Relaxed surfaces of BeAs2 (C2/c)

Miller indices refer to the conventional cell with roughly a = 10.7 Å, b = 10.7 Å, c = 8.4 Å, beta = 108.5°. A slab's termination, or an adsorbate's site, needn't be the most stable one. Unless it was free, the lattice is the bulk crystal's, which may come from another functional.

A (11-1) slab (32 As and 16 Be atoms), relaxed in r2SCAN:
48
Lattice="7.561 0 0 -1.8874 9.751 0 0 0 24.0231" pbc="T T F"
As 0.092 0.94 6.747
As 0.011 7.586 6.745
As 3.696 0.963 6.753
Be 1.883 4.248 7.526
Be 5.687 4.231 7.546
Be 3.787 7.576 7.487
As 0.008 3.162 7.691
As 3.781 3.185 7.718
As 1.911 6.44 7.741
As 5.663 6.436 7.728
Be 0.009 9.643 7.721
As 3.784 9.715 7.774
As 1.895 0.088 9.937
Be 5.673 0.061 10
As 0.09 3.331 10.178
As 3.693 3.329 10.198
As 1.89 6.448 10.209
As 5.681 6.473 10.187
Be 3.811 5.495 10.848
Be 1.889 2.112 10.853
As 5.676 2.107 10.928
Be -0.022 5.497 10.862
As 1.98 8.78 10.915
As 5.595 8.791 10.907
As 1.887 2.292 13.095
As 0.081 5.359 13.116
As 3.696 5.369 13.108
Be 5.673 2.287 13.17
Be 1.864 8.655 13.175
Be 5.697 8.653 13.161
As -0.088 1.067 13.845
As 3.869 1.07 13.825
As -0.006 7.677 13.836
As 3.785 7.701 13.814
Be 1.889 4.338 14.023
As 5.668 4.311 14.086
As 1.891 4.435 16.249
As -0.006 1.237 16.332
As 3.781 1.214 16.305
Be 5.667 4.507 16.302
As 0.012 7.714 16.295
As 3.764 7.709 16.282
Be 1.875 0.168 16.477
Be 5.679 0.151 16.497
Be 1.888 6.574 16.536
As 3.866 3.436 17.27
As -0.09 3.458 17.276
As 5.665 6.564 17.278

A (111) slab (48 As and 24 Be atoms), relaxed in r2SCAN:
72
Lattice="7.561 0 0 -1.8905 12.3369 0 0 0 28.189" pbc="T T F"
As 1.901 5.978 7.151
As 0.008 7.424 7.789
As 3.784 7.429 7.808
Be 5.677 6.23 7.898
As -0.041 0.89 7.972
As 3.828 0.925 7.963
Be 0.029 9.709 8.01
Be 3.758 9.715 7.995
As 1.889 10.82 8.388
As 5.677 10.762 8.409
As 5.674 4.176 8.942
Be 1.889 4.329 8.979
Be 5.672 1.682 9.118
As 1.891 1.88 9.171
As -0.008 7.193 10.221
As 3.786 7.206 10.246
As 0.082 4.782 10.29
As 3.701 4.784 10.293
As 1.981 10.237 10.795
As 5.583 10.229 10.819
Be 1.865 7.995 11.038
Be 5.693 7.995 11.055
As 5.669 1.14 11.322
Be 1.892 1.171 11.341
As 0.003 11.295 11.745
Be 3.778 11.277 11.711
As 0.089 2.055 12.423
As 3.691 2.058 12.439
Be -0.028 4.302 12.488
Be 3.813 4.304 12.494
As 1.978 7.499 13.219
As 5.582 7.506 13.236
As 1.885 5.066 13.378
As 5.679 5.081 13.413
As 3.775 10.517 13.833
Be 0.006 10.579 13.863
Be 3.776 8.303 14.326
As 0.007 8.366 14.356
As -0.007 1.464 14.776
As 3.787 1.479 14.811
As 1.804 11.383 14.97
As 5.76 11.377 14.953
Be 1.859 2.241 15.695
Be 5.701 2.244 15.701
As 1.981 4.487 15.75
As 5.583 4.49 15.766
As 3.778 7.588 16.444
Be 0.003 7.605 16.478
Be 3.781 5.374 16.848
As 0.004 5.405 16.867
Be 5.65 10.887 17.134
Be 1.916 10.887 17.151
As 1.801 8.645 17.394
As 5.76 8.654 17.37
As 1.971 1.762 17.896
As 5.59 1.763 17.899
As -0.004 11.677 17.943
As 3.79 11.689 17.968
As 3.782 4.665 19.018
Be 0 4.863 19.071
Be 3.783 2.217 19.21
As -0.001 2.369 19.247
As 1.893 8.062 19.801
As 5.665 8.12 19.78
As 1.844 5.62 20.226
As 5.713 5.656 20.217
Be 0.024 9.168 20.194
Be 3.753 9.174 20.179
Be -0.005 0.316 20.291
As -0.002 11.453 20.381
As 3.774 11.458 20.4
As 3.771 0.567 21.038

A (110) slab (32 As and 16 Be atoms), relaxed in r2SCAN:
48
Lattice="7.561 0 0 -1.8889 8.153 0 0 0 27.8511" pbc="T T F"
As 1.872 6.911 6.774
As 5.696 6.924 6.763
As 1.898 0.281 7.216
Be 3.784 7.794 7.534
As 1.892 5.17 8.487
As 5.676 5.17 8.457
Be -0.004 4.119 8.72
Be 3.79 4.108 8.69
Be 1.889 0.746 9.381
As 5.67 0.809 9.399
As 0.118 2.143 9.712
As 3.659 2.148 9.712
As 1.983 5.998 10.819
As 5.581 5.984 10.802
As -0.004 7.395 11.013
Be 3.785 7.377 10.988
As -0.001 3.069 11.971
As 3.784 3.094 11.973
Be 1.868 4.229 12.231
Be 5.695 4.221 12.221
As 3.784 8.04 13.128
Be -0.001 8.087 13.123
As 0.091 1.24 13.572
As 3.69 1.243 13.559
As 1.984 5.159 14.292
As 5.582 5.162 14.279
As 0.001 6.515 14.723
Be 3.786 6.468 14.728
Be -0.022 2.181 15.63
Be 3.806 2.173 15.621
As 1.89 3.308 15.878
As 5.675 3.332 15.88
As 3.788 7.16 16.838
Be 0 7.177 16.863
As 0.093 0.418 17.05
As 3.69 0.403 17.032
As 2.015 4.254 18.139
As 5.555 4.259 18.139
As 0.003 5.593 18.452
Be 3.785 5.655 18.47
Be 5.678 2.283 19.131
Be 1.884 2.293 19.161
As -0.002 1.231 19.394
As 3.782 1.231 19.364
Be 0.001 6.761 20.318
As 3.776 6.121 20.635
As 1.913 7.644 21.077
As 5.649 7.631 21.088

A (10-1) slab (48 As and 24 Be atoms), relaxed in r2SCAN:
72
Lattice="10.6918 0 0 0 11.2815 0 0 0 25.3418" pbc="T T F"
As 3.437 2.762 6.845
As 1.87 4.633 6.841
As 1.909 8.403 6.845
As 3.476 10.274 6.841
Be 2.414 0.851 7.438
Be 2.932 6.492 7.438
As 6.261 4.718 8.747
As 9.777 10.359 8.747
As 0.657 0.924 8.786
As 4.688 6.565 8.786
As 4.711 2.848 8.91
As 0.597 4.708 8.912
As 0.635 8.489 8.91
As 4.749 10.349 8.912
Be 5.74 1 9.282
Be 10.325 2.77 9.314
Be 10.297 6.641 9.282
Be 5.713 8.411 9.314
As 7.377 0.849 10.743
Be 3.411 2.914 10.713
As 8.65 2.924 10.726
As 8.661 6.49 10.743
Be 1.935 8.555 10.713
As 7.388 8.564 10.726
Be 7.279 4.698 10.764
Be 8.759 10.339 10.764
As 2.019 1.114 10.862
As 2.045 4.679 10.905
As 3.327 6.755 10.862
As 3.301 10.319 10.905
As 6.009 4.821 12.56
As 10.029 10.461 12.56
Be 0.665 0.952 12.676
As 4.548 2.883 12.671
As 10.156 2.883 12.671
Be 0.665 4.815 12.666
Be 4.681 6.593 12.676
As 0.798 8.524 12.671
As 5.882 8.524 12.671
Be 4.681 10.456 12.666
As 6.009 0.946 12.782
As 10.029 6.587 12.782
As 2.045 1.088 14.437
As 3.301 6.729 14.437
As 2.019 4.653 14.48
As 3.327 10.294 14.48
Be 7.279 1.069 14.577
As 8.65 2.843 14.616
Be 3.411 2.853 14.629
As 7.377 4.918 14.599
Be 8.759 6.709 14.577
Be 1.935 8.494 14.629
As 7.388 8.484 14.616
As 8.661 10.559 14.599
Be 10.325 2.997 16.027
Be 5.713 8.638 16.027
Be 5.74 4.767 16.06
Be 10.297 10.408 16.06
As 0.597 1.059 16.43
As 4.711 2.919 16.431
As 4.749 6.7 16.43
As 0.635 8.559 16.431
As 6.261 1.049 16.595
As 0.657 4.843 16.556
As 9.777 6.69 16.595
As 4.688 10.483 16.556
Be 2.414 4.916 17.904
Be 2.932 10.557 17.904
As 1.87 1.134 18.501
As 3.437 3.005 18.497
As 3.476 6.774 18.501
As 1.909 8.646 18.497
